Relaxed structures: Pnnm PtGe2(110) on P4/ncc Sr3SiO5(100)

6 cells of PtGe2(110) on 2 of Sr3SiO5(100), with [1-12] along [001]; the film is strained by +4.7% and −4.8% in the plane and +0.5% along its normal. The learned potential PET-MAD placed the film on the substrate, for up to three pairs of terminations. DFT then relaxed up to 6 Å on each side of the interface, with the rest of the substrate held and the rest of the film rigid, and the same atoms of each slab alone.

The interface (72 Ge, 120 O, 36 Pt, 24 Si and 72 Sr atoms), relaxed in r2SCAN+rVV10:
324
Lattice="0 10.7872 0 -13.805 0 0 0 0 46.08" pbc="T T F"
Sr -9.076 2.333 6.659
Sr -2.174 2.333 6.659
Sr -11.629 7.723 6.659
Sr -4.726 7.723 6.659
O -11.773 5.177 7.017
O -4.871 5.177 7.017
O -8.931 10.574 7.019
O -2.028 10.574 7.019
O -11.349 0.977 7.099
O -4.447 0.977 7.099
O -9.354 6.366 7.097
O -2.451 6.366 7.097
Si -10.282 0.036 7.895
Si -3.379 0.036 7.895
O -7.176 2.451 7.908
O -0.274 2.451 7.908
Si -10.423 5.429 7.894
Si -3.52 5.429 7.894
O -13.529 7.843 7.907
O -6.626 7.843 7.907
Sr -7.115 5.361 7.988
Sr -0.213 5.361 7.988
Sr -13.588 10.761 7.988
Sr -6.686 10.761 7.988
O -9.687 4.04 8.343
O -2.785 4.04 8.343
O -11.019 9.432 8.338
O -4.116 9.432 8.338
Sr -11.764 2.693 9.031
Sr -4.861 2.693 9.031
Sr -8.939 8.086 9.027
Sr -2.036 8.086 9.027
O -9.827 0.961 9.172
O -2.924 0.961 9.172
O -10.878 6.358 9.169
O -3.976 6.358 9.169
Sr -8.327 2.701 10.08
Sr -1.425 2.701 10.08
Sr -12.377 8.096 10.078
Sr -5.474 8.096 10.078
O -13.109 4.364 10.24
O -6.207 4.364 10.24
O -7.596 9.758 10.239
O -0.693 9.758 10.239
O -12.736 0.925 10.521
O -5.834 0.925 10.521
O -7.971 6.317 10.52
O -1.069 6.317 10.52
Si -13.795 5.377 11.312
Si -6.892 5.377 11.312
Si -6.911 10.771 11.313
Si -0.009 10.771 11.313
Sr -10.355 0.064 11.395
Sr -3.453 0.064 11.395
O -10.391 3.016 11.379
O -3.488 3.016 11.379
Sr -10.351 5.458 11.392
Sr -3.449 5.458 11.392
O -10.317 8.409 11.38
O -3.414 8.409 11.38
O -7.979 0.995 12.046
O -1.076 0.995 12.046
O -12.729 6.388 12.046
O -5.826 6.388 12.046
O -7.627 4.399 12.397
O -0.725 4.399 12.397
O -13.08 9.792 12.397
O -6.178 9.792 12.397
Sr -12.525 2.697 12.6
Sr -5.623 2.697 12.6
Sr -8.182 8.09 12.6
Sr -1.28 8.09 12.6
Sr -9.074 2.697 13.492
Sr -2.172 2.697 13.492
Sr -11.633 8.09 13.492
Sr -4.731 8.09 13.492
O -11.079 0.995 13.696
O -4.176 0.995 13.696
O -9.629 6.388 13.696
O -2.726 6.388 13.696
O -11.43 4.399 14.047
O -4.527 4.399 14.047
O -9.278 9.792 14.047
O -2.375 9.792 14.047
Si -10.354 0 14.772
Si -3.451 0 14.772
O -6.902 2.415 14.772
O 0 2.415 14.772
Sr -6.902 5.318 14.772
Sr 0 5.318 14.772
Si -10.354 5.394 14.772
Si -3.451 5.394 14.772
O -6.902 7.809 14.772
O 0 7.809 14.772
Sr -6.902 10.712 14.772
Sr 0 10.712 14.772
O -9.278 4.399 15.497
O -2.375 4.399 15.497
O -11.43 9.792 15.497
O -4.527 9.792 15.497
O -9.629 0.995 15.848
O -2.726 0.995 15.848
O -11.079 6.388 15.848
O -4.176 6.388 15.848
Sr -11.633 2.697 16.052
Sr -4.731 2.697 16.052
Sr -9.074 8.09 16.052
Sr -2.172 8.09 16.052
Sr -8.182 2.697 16.944
Sr -1.28 2.697 16.944
Sr -12.525 8.09 16.944
Sr -5.623 8.09 16.944
O -13.08 4.399 17.147
O -6.178 4.399 17.147
O -7.627 9.792 17.147
O -0.725 9.792 17.147
O -12.729 0.995 17.498
O -5.826 0.995 17.498
O -7.979 6.388 17.498
O -1.076 6.388 17.498
Si -6.902 0 18.223
Si 0 0 18.223
Sr -10.354 0.075 18.223
Sr -3.451 0.075 18.223
O -10.354 2.979 18.223
O -3.451 2.979 18.223
Si -6.902 5.394 18.223
Si 0 5.394 18.223
Sr -10.354 5.469 18.223
Sr -3.451 5.469 18.223
O -10.354 8.372 18.223
O -3.451 8.372 18.223
O -7.979 0.995 18.948
O -1.076 0.995 18.948
O -12.729 6.388 18.948
O -5.826 6.388 18.948
O -7.627 4.399 19.299
O -0.725 4.399 19.299
O -13.08 9.792 19.299
O -6.178 9.792 19.299
Sr -12.525 2.697 19.503
Sr -5.623 2.697 19.503
Sr -8.182 8.09 19.503
Sr -1.28 8.09 19.503
Sr -9.074 2.697 20.395
Sr -2.172 2.697 20.395
Sr -11.633 8.09 20.395
Sr -4.731 8.09 20.395
O -11.079 0.995 20.598
O -4.176 0.995 20.598
O -9.629 6.388 20.598
O -2.726 6.388 20.598
O -11.43 4.399 20.95
O -4.527 4.399 20.95
O -9.278 9.792 20.95
O -2.375 9.792 20.95
O -13.803 2.489 21.607
Sr -6.875 5.321 21.614
O -13.758 7.871 21.584
Sr -6.922 10.703 21.639
Si -10.348 0.006 21.677
Si -3.433 0.021 21.679
O -6.897 2.374 21.686
Sr -13.801 5.356 21.672
Si -10.351 5.393 21.68
Si -3.46 5.395 21.671
O -6.87 7.814 21.683
Sr -13.755 10.736 21.659
O -9.277 4.422 22.449
O -2.418 4.399 22.437
O -11.38 9.777 22.429
O -4.513 9.878 22.5
O -2.685 1.014 22.732
O -11.047 6.406 22.748
O -4.184 6.404 22.726
O -9.666 1.026 22.751
Sr -8.976 8.08 22.948
Sr -2.105 8.083 22.86
Sr -11.669 2.717 22.985
Sr -4.78 2.674 23.024
Sr -1.2 2.715 23.759
Sr -12.491 8.052 23.792
Sr -8.227 2.666 23.895
O -6.295 4.439 23.88
Sr -5.543 8.065 23.938
O -12.942 0.961 23.959
O -12.97 4.421 24.009
O -0.856 6.46 24.037
O -7.65 9.951 23.987
O -0.598 9.546 24.158
O -7.633 6.654 24.683
O -6.234 1.366 24.761
Si -0.017 0.055 24.95
Si -13.791 5.439 24.979
Sr -3.263 5.526 24.999
Sr -10.495 10.737 25.036
Si -6.89 5.287 25.121
O -10.187 8.25 25.073
O -3.163 8.152 25.077
Sr -3.511 10.614 25.087
Si -6.883 10.727 25.205
O -3.545 2.956 25.253
Sr -10.551 5.795 25.251
O -10.386 2.452 25.366
O -1.282 0.876 25.505
O -1.092 4.615 25.82
O -12.812 6.451 25.79
O -5.763 9.721 25.756
O -7.875 4.213 25.898
O -5.613 5.562 26.137
O -12.843 10.243 26.148
Sr -1.067 8.111 26.301
O -8.089 0.155 26.358
Sr -5.528 3.001 26.519
Sr -8.248 8.337 26.472
Sr -1.704 2.674 26.947
Ge -11.013 2.925 26.997
Ge -12.905 0.702 27.724
Ge -8.707 4.697 27.731
Ge -6.394 6.258 27.967
Ge -8.04 0.538 28.31
Ge -4.682 8.448 28.276
Ge -2.248 10.414 28.403
Ge -1.206 5.989 28.877
Ge -12.632 7.757 28.911
Ge -10.236 9.427 28.914
Pt -9.387 2.543 28.971
Ge -3.396 4.141 29.09
Ge -5.731 1.963 29.423
Pt -13.79 9.875 29.524
Pt -7.028 4.135 29.634
Pt -10.43 6.976 29.641
Pt -2.365 8.082 29.591
Pt -6.084 10.299 29.587
Pt -11.359 0.654 29.672
Pt -3.276 1.743 29.656
Pt -12.716 5.377 29.674
Pt -4.614 6.113 29.718
Pt -8.144 8.48 29.738
Pt -1.014 3.629 29.788
Ge -10.464 4.469 30.306
Ge -12.583 2.772 30.414
Ge -1.057 1.134 30.535
Ge -3.749 10.101 30.525
Ge -8.226 6.149 30.563
Ge -5.929 8.019 30.668
Ge -9.757 1.174 31.503
Ge -0.738 8.368 31.505
Ge -7.798 2.795 31.562
Ge -5.407 4.666 31.559
Ge -2.997 6.584 31.552
Ge -12.201 10.1 31.555
Ge -6.335 0.789 31.874
Ge -4.01 2.627 31.903
Ge -13.214 6.272 31.926
Ge -10.885 8.002 31.896
Ge -8.559 9.789 31.855
Ge -1.722 4.496 31.981
Ge -12.629 2.716 32.913
Ge -10.346 4.472 32.862
Ge -1.143 0.917 32.997
Ge -8.088 6.268 33.016
Ge -3.455 9.911 32.995
Ge -5.766 8.092 33.079
Pt -12.707 0.242 33.834
Pt -4.652 1.143 33.832
Pt -10.406 2.04 33.834
Pt -2.351 2.941 33.832
Pt -8.105 3.838 33.834
Pt -0.05 4.739 33.832
Pt -5.805 5.636 33.834
Pt -11.555 6.536 33.832
Pt -3.504 7.434 33.834
Pt -9.254 8.334 33.832
Pt -1.203 9.231 33.834
Pt -6.953 10.132 33.832
Ge -8.143 1.392 34.625
Ge -5.842 3.189 34.625
Ge -3.542 4.987 34.625
Ge -1.241 6.785 34.625
Ge -12.745 8.583 34.625
Ge -10.444 10.381 34.625
Ge -3.022 1.478 35.803
Ge -0.722 3.276 35.803
Ge -12.226 5.074 35.803
Ge -9.925 6.872 35.803
Ge -7.624 8.669 35.803
Ge -5.323 10.467 35.803
Ge -13.23 1.174 36.113
Ge -10.929 2.972 36.113
Ge -8.628 4.77 36.113
Ge -6.327 6.568 36.113
Ge -4.026 8.366 36.113
Ge -1.725 10.163 36.113
Ge -8.099 1.292 37.099
Ge -5.798 3.09 37.099
Ge -3.498 4.888 37.099
Ge -1.197 6.685 37.099
Ge -12.701 8.483 37.099
Ge -10.4 10.281 37.099
Pt -5.872 0.692 38.037
Pt -11.613 1.519 38.041
Pt -3.572 2.49 38.037
Pt -9.313 3.317 38.041
Pt -1.271 4.288 38.037
Pt -7.012 5.115 38.041
Pt -12.775 6.086 38.037
Pt -4.711 6.913 38.041
Pt -10.474 7.883 38.037
Pt -2.41 8.711 38.041
Pt -8.173 9.681 38.037
Pt -0.109 10.509 38.041
Ge -3.579 0 38.751
Ge -1.278 1.798 38.751
Ge -12.782 3.596 38.751
Ge -10.481 5.394 38.751
Ge -8.18 7.192 38.751
Ge -5.879 8.989 38.751
Ge -9.468 0.919 39.498
Ge -7.167 2.717 39.498
Ge -4.867 4.515 39.498
Ge -2.566 6.312 39.498
Ge -0.265 8.11 39.498
Ge -11.769 9.908 39.498

The strained slab of Pnnm PtGe2(110) alone (72 Ge and 36 Pt atoms), relaxed in r2SCAN+rVV10:
108
Lattice="0 10.7872 0 -13.805 0 0 0 0 25.6" pbc="T T F"
Ge -13.591 1.386 7.242
Ge -11.29 3.183 7.242
Ge -8.989 4.981 7.242
Ge -6.689 6.779 7.242
Ge -4.388 8.577 7.242
Ge -2.087 10.375 7.242
Ge -8.002 0.49 7.855
Ge -5.702 2.288 7.855
Ge -3.401 4.085 7.855
Ge -1.1 5.883 7.855
Ge -12.604 7.681 7.855
Ge -10.303 9.479 7.855
Pt -11.461 0.777 8.593
Pt -3.405 1.577 8.589
Pt -9.16 2.575 8.593
Pt -1.105 3.375 8.589
Pt -6.859 4.373 8.593
Pt -12.609 5.172 8.589
Pt -4.558 6.171 8.593
Pt -10.308 6.97 8.589
Pt -2.258 7.969 8.593
Pt -8.007 8.769 8.589
Pt -13.762 9.766 8.593
Pt -5.706 10.566 8.589
Ge -1.192 0.985 9.573
Ge -12.697 2.783 9.573
Ge -10.396 4.581 9.573
Ge -8.095 6.379 9.573
Ge -5.794 8.177 9.573
Ge -3.493 9.975 9.573
Ge -9.842 1.11 10.526
Ge -7.541 2.908 10.526
Ge -5.24 4.706 10.526
Ge -2.939 6.504 10.526
Ge -0.638 8.302 10.527
Ge -12.143 10.1 10.526
Ge -6.245 0.806 10.837
Ge -3.944 2.604 10.837
Ge -1.643 4.402 10.837
Ge -13.147 6.2 10.837
Ge -10.847 7.998 10.837
Ge -8.546 9.796 10.837
Ge -1.113 0.903 12.029
Ge -12.617 2.701 12.029
Ge -10.316 4.499 12.029
Ge -8.015 6.297 12.029
Ge -5.715 8.095 12.028
Ge -3.414 9.893 12.028
Pt -12.659 0.246 12.807
Pt -4.604 1.146 12.805
Pt -10.358 2.043 12.807
Pt -2.303 2.944 12.805
Pt -8.058 3.841 12.807
Pt -0.003 4.742 12.805
Pt -5.757 5.639 12.807
Pt -11.507 6.54 12.805
Pt -3.456 7.437 12.807
Pt -9.206 8.338 12.805
Pt -1.155 9.235 12.807
Pt -6.905 10.136 12.805
Ge -8.095 1.395 13.598
Ge -5.795 3.193 13.598
Ge -3.494 4.991 13.598
Ge -1.193 6.788 13.598
Ge -12.697 8.586 13.598
Ge -10.396 10.384 13.598
Ge -2.975 1.481 14.776
Ge -0.674 3.279 14.776
Ge -12.178 5.077 14.776
Ge -9.877 6.875 14.776
Ge -7.576 8.673 14.776
Ge -5.276 10.471 14.776
Ge -13.182 1.177 15.086
Ge -10.881 2.975 15.086
Ge -8.58 4.773 15.086
Ge -6.279 6.571 15.086
Ge -3.978 8.369 15.086
Ge -1.678 10.167 15.086
Ge -8.051 1.295 16.071
Ge -5.751 3.093 16.071
Ge -3.45 4.891 16.071
Ge -1.149 6.689 16.071
Ge -12.653 8.487 16.071
Ge -10.352 10.284 16.071
Pt -5.825 0.696 17.01
Pt -11.566 1.523 17.013
Pt -3.524 2.493 17.01
Pt -9.265 3.321 17.013
Pt -1.223 4.291 17.01
Pt -6.964 5.119 17.013
Pt -12.727 6.089 17.01
Pt -4.663 6.916 17.013
Pt -10.426 7.887 17.01
Pt -2.362 8.714 17.013
Pt -8.126 9.685 17.01
Pt -0.061 10.512 17.013
Ge -3.531 0.004 17.724
Ge -1.23 1.801 17.724
Ge -12.734 3.599 17.724
Ge -10.433 5.397 17.724
Ge -8.132 7.195 17.724
Ge -5.832 8.993 17.724
Ge -9.421 0.922 18.471
Ge -7.12 2.72 18.471
Ge -4.819 4.518 18.471
Ge -2.518 6.316 18.471
Ge -0.217 8.114 18.471
Ge -11.721 9.912 18.471

The interface (72 Ge, 120 O, 36 Pt, 24 Si and 72 Sr atoms), relaxed in r2SCAN+rVV10:
324
Lattice="0 10.7872 0 -13.805 0 0 0 0 48" pbc="T T F"
Sr -12.426 2.728 7.13
Sr -5.524 2.728 7.13
Sr -11.504 7.944 7.892
Sr -4.601 7.944 7.892
O -11.385 0.86 8.005
O -4.483 0.86 8.005
O -9.431 6.329 8.109
O -2.528 6.329 8.109
O -11.683 4.748 8.168
O -4.78 4.748 8.168
O -9.117 10.012 8.229
O -2.215 10.012 8.229
Si -10.328 0.022 8.944
Si -3.425 0.022 8.944
O -13.756 2.483 8.879
O -6.854 2.483 8.879
Si -10.418 5.408 9.004
Si -3.516 5.408 9.004
O -13.549 7.854 8.954
O -6.647 7.854 8.954
Sr -7.142 5.446 9.14
Sr -0.24 5.446 9.14
Sr -13.762 10.716 9.097
Sr -6.859 10.716 9.097
O -11.264 9.627 9.638
O -4.362 9.627 9.638
O -9.594 4.302 9.848
O -2.692 4.302 9.848
O -9.756 0.985 10.13
O -2.853 0.985 10.13
O -11.071 6.494 10.059
O -4.168 6.494 10.059
Sr -9 8.144 10.089
Sr -2.097 8.144 10.089
Sr -11.565 2.716 10.297
Sr -4.662 2.716 10.297
Sr -8.238 2.67 11.014
Sr -1.335 2.67 11.014
Sr -12.457 8.122 11.194
Sr -5.554 8.122 11.194
O -13.078 4.368 11.328
O -6.175 4.368 11.328
O -7.636 9.777 11.333
O -0.734 9.777 11.333
O -12.753 0.953 11.603
O -5.851 0.953 11.603
O -7.934 6.356 11.581
O -1.031 6.356 11.581
Sr -10.333 0.047 12.413
Sr -3.431 0.047 12.413
Si -13.79 5.379 12.389
Si -6.888 5.379 12.389
Sr -10.322 5.466 12.352
Sr -3.419 5.466 12.352
O -10.315 8.368 12.429
O -3.413 8.368 12.429
Si -6.912 10.784 12.395
Si -0.009 10.784 12.395
O -10.368 2.964 12.457
O -3.465 2.964 12.457
O -7.979 0.995 13.112
O -1.076 0.995 13.112
O -12.729 6.388 13.112
O -5.826 6.388 13.112
O -7.627 4.399 13.464
O -0.725 4.399 13.464
O -13.08 9.792 13.464
O -6.178 9.792 13.464
Sr -12.525 2.697 13.667
Sr -5.623 2.697 13.667
Sr -8.182 8.09 13.667
Sr -1.28 8.09 13.667
Sr -9.074 2.697 14.559
Sr -2.172 2.697 14.559
Sr -11.633 8.09 14.559
Sr -4.731 8.09 14.559
O -11.079 0.995 14.763
O -4.176 0.995 14.763
O -9.629 6.388 14.763
O -2.726 6.388 14.763
O -11.43 4.399 15.114
O -4.527 4.399 15.114
O -9.278 9.792 15.114
O -2.375 9.792 15.114
Si -10.354 0 15.839
Si -3.451 0 15.839
O -6.902 2.415 15.839
O 0 2.415 15.839
Sr -6.902 5.318 15.839
Sr 0 5.318 15.839
Si -10.354 5.394 15.839
Si -3.451 5.394 15.839
O -6.902 7.809 15.839
O 0 7.809 15.839
Sr -6.902 10.712 15.839
Sr 0 10.712 15.839
O -9.278 4.399 16.564
O -2.375 4.399 16.564
O -11.43 9.792 16.564
O -4.527 9.792 16.564
O -9.629 0.995 16.915
O -2.726 0.995 16.915
O -11.079 6.388 16.915
O -4.176 6.388 16.915
Sr -11.633 2.697 17.118
Sr -4.731 2.697 17.118
Sr -9.074 8.09 17.118
Sr -2.172 8.09 17.118
Sr -8.182 2.697 18.011
Sr -1.28 2.697 18.011
Sr -12.525 8.09 18.011
Sr -5.623 8.09 18.011
O -13.08 4.399 18.214
O -6.178 4.399 18.214
O -7.627 9.792 18.214
O -0.725 9.792 18.214
O -12.729 0.995 18.565
O -5.826 0.995 18.565
O -7.979 6.388 18.565
O -1.076 6.388 18.565
Si -6.902 0 19.29
Si 0 0 19.29
Sr -10.354 0.075 19.29
Sr -3.451 0.075 19.29
O -10.354 2.979 19.29
O -3.451 2.979 19.29
Si -6.902 5.394 19.29
Si 0 5.394 19.29
Sr -10.354 5.469 19.29
Sr -3.451 5.469 19.29
O -10.354 8.372 19.29
O -3.451 8.372 19.29
O -7.979 0.995 20.015
O -1.076 0.995 20.015
O -12.729 6.388 20.015
O -5.826 6.388 20.015
O -7.627 4.399 20.366
O -0.725 4.399 20.366
O -13.08 9.792 20.366
O -6.178 9.792 20.366
Sr -12.525 2.697 20.57
Sr -5.623 2.697 20.57
Sr -8.182 8.09 20.57
Sr -1.28 8.09 20.57
Sr -9.074 2.697 21.462
Sr -2.172 2.697 21.462
Sr -11.633 8.09 21.462
Sr -4.731 8.09 21.462
O -11.079 0.995 21.665
O -4.176 0.995 21.665
O -9.629 6.388 21.665
O -2.726 6.388 21.665
O -11.43 4.399 22.017
O -4.527 4.399 22.017
O -9.278 9.792 22.017
O -2.375 9.792 22.017
Sr -0.015 5.331 22.647
Si -10.352 0 22.733
Si -3.45 0.004 22.738
O -6.913 2.396 22.701
O -0.021 2.455 22.664
Si -10.354 5.395 22.722
Sr -6.906 5.355 22.691
Si -3.46 5.404 22.744
O -13.795 7.805 22.743
O -6.894 7.84 22.756
Sr -13.783 10.733 22.764
Sr -6.886 10.697 22.799
O -9.302 4.424 23.516
O -2.385 4.449 23.519
O -11.431 9.82 23.495
O -4.536 9.842 23.512
O -9.6 0.974 23.803
O -2.695 0.981 23.808
O -11.053 6.403 23.789
O -4.161 6.404 23.827
Sr -11.734 2.745 24.027
Sr -9.034 8.11 24.003
Sr -2.125 8.085 24.03
Sr -4.847 2.724 24.078
Sr -8.119 2.659 24.911
Sr -1.257 2.717 24.872
O -6.327 4.487 24.941
O -13.207 4.553 24.944
Sr -12.484 7.954 24.966
Sr -5.591 8.004 25.077
O -13.069 1.059 25.159
O -0.509 9.529 25.347
O -6.172 1.011 25.381
O -7.583 9.573 25.401
O -7.961 6.564 25.589
O -0.902 6.66 25.734
Sr -10.241 5.269 25.903
Sr -10.62 0.155 25.987
Sr -3.778 0.193 26.027
Si -0.074 0.08 26.137
O -10.402 2.829 26.106
Sr -3.564 5.283 26.134
O -10.379 8.478 26.098
O -3.38 8.545 26.104
O -3.467 2.842 26.185
Si -0.044 5.349 26.208
Si -6.963 5.369 26.178
Si -7.051 0.025 26.319
O -1.388 0.729 26.813
O -5.74 6.135 26.905
O -8.327 0.75 27.015
O -8.004 4.388 26.97
O -1.059 4.398 27.014
O -12.523 5.969 27.016
Sr -8.546 8.232 27.403
Sr -1.54 8.367 27.408
O -6.028 10.101 27.429
O -12.832 10.411 27.372
Sr -2.061 2.611 28.115
Sr -9.249 2.765 28.112
Ge -11.591 6.521 28.592
Ge -5.498 9.065 28.928
Ge -13.195 0.479 29.005
Ge -12.431 2.927 29.556
Ge -3.015 10.145 29.75
Ge -7.628 6.292 29.811
Ge -10.974 9.003 29.97
Ge -13.287 7.403 30.176
Ge -8.756 0.016 30.276
Ge -6.312 1.902 30.28
Ge -1.695 5.556 30.272
Ge -4.135 3.648 30.364
Pt -10.992 0.935 30.929
Pt -12.045 5.275 30.94
Pt -7.436 8.829 30.873
Pt -6.416 4.408 31.04
Pt -3.991 6.009 31.048
Pt -1.817 8.025 30.952
Pt -13.128 9.78 31.024
Pt -5.207 10.626 31.042
Pt -2.937 1.611 31.082
Pt -8.551 2.42 31.101
Pt -0.554 3.524 31.072
Pt -9.73 7.087 31.066
Ge -13.238 1.459 31.93
Ge -10.803 3.29 31.873
Ge -8.712 4.92 31.893
Ge -6.148 6.901 31.908
Ge -4.02 8.544 31.899
Ge -1.532 10.471 31.929
Ge -2.157 3.093 32.929
Ge -11.395 6.701 32.91
Ge -9.086 8.544 32.926
Ge -6.792 10.225 32.921
Ge -4.518 1.299 32.989
Ge -13.642 4.953 32.953
Ge -1.222 7.036 33.223
Ge -10.457 10.649 33.191
Ge -8.079 1.52 33.348
Ge -5.818 3.407 33.267
Ge -3.466 5.149 33.304
Ge -12.697 8.795 33.258
Ge -13.223 1.501 34.391
Ge -10.938 3.287 34.351
Ge -8.643 5.085 34.353
Ge -6.334 6.882 34.368
Ge -4.019 8.693 34.367
Ge -1.724 10.48 34.381
Pt -3.977 0.361 35.217
Pt -9.731 1.258 35.215
Pt -1.676 2.159 35.217
Pt -7.43 3.056 35.215
Pt -13.18 3.957 35.217
Pt -5.13 4.854 35.215
Pt -10.879 5.755 35.217
Pt -2.829 6.652 35.215
Pt -8.579 7.553 35.217
Pt -0.528 8.45 35.215
Pt -6.278 9.35 35.217
Pt -12.032 10.248 35.215
Ge -6.24 1.01 36.008
Ge -3.939 2.807 36.008
Ge -1.638 4.605 36.008
Ge -13.142 6.403 36.008
Ge -10.842 8.201 36.008
Ge -8.541 9.999 36.008
Ge -11.361 0.923 37.186
Ge -9.06 2.721 37.186
Ge -6.759 4.519 37.186
Ge -4.458 6.317 37.186
Ge -2.157 8.115 37.186
Ge -13.661 9.912 37.186
Ge -1.154 1.227 37.496
Ge -12.658 3.025 37.496
Ge -10.357 4.823 37.496
Ge -8.056 6.621 37.496
Ge -5.755 8.418 37.496
Ge -3.454 10.216 37.496
Ge -6.284 1.109 38.481
Ge -3.983 2.907 38.481
Ge -1.682 4.705 38.481
Ge -13.186 6.503 38.481
Ge -10.886 8.301 38.481
Ge -8.585 10.099 38.481
Pt -2.77 0.882 39.423
Pt -8.511 1.709 39.42
Pt -0.469 2.68 39.423
Pt -6.21 3.507 39.42
Pt -11.973 4.477 39.423
Pt -3.909 5.305 39.42
Pt -9.672 6.275 39.423
Pt -1.608 7.103 39.42
Pt -7.371 8.073 39.423
Pt -13.112 8.9 39.42
Pt -5.071 9.871 39.423
Pt -10.811 10.698 39.42
Ge -13.105 0.603 40.134
Ge -10.805 2.401 40.134
Ge -8.504 4.199 40.134
Ge -6.203 5.997 40.134
Ge -3.902 7.795 40.134
Ge -1.601 9.592 40.134
Ge -4.915 1.482 40.881
Ge -2.614 3.28 40.881
Ge -0.313 5.078 40.881
Ge -11.817 6.876 40.881
Ge -9.517 8.674 40.881
Ge -7.216 10.472 40.881
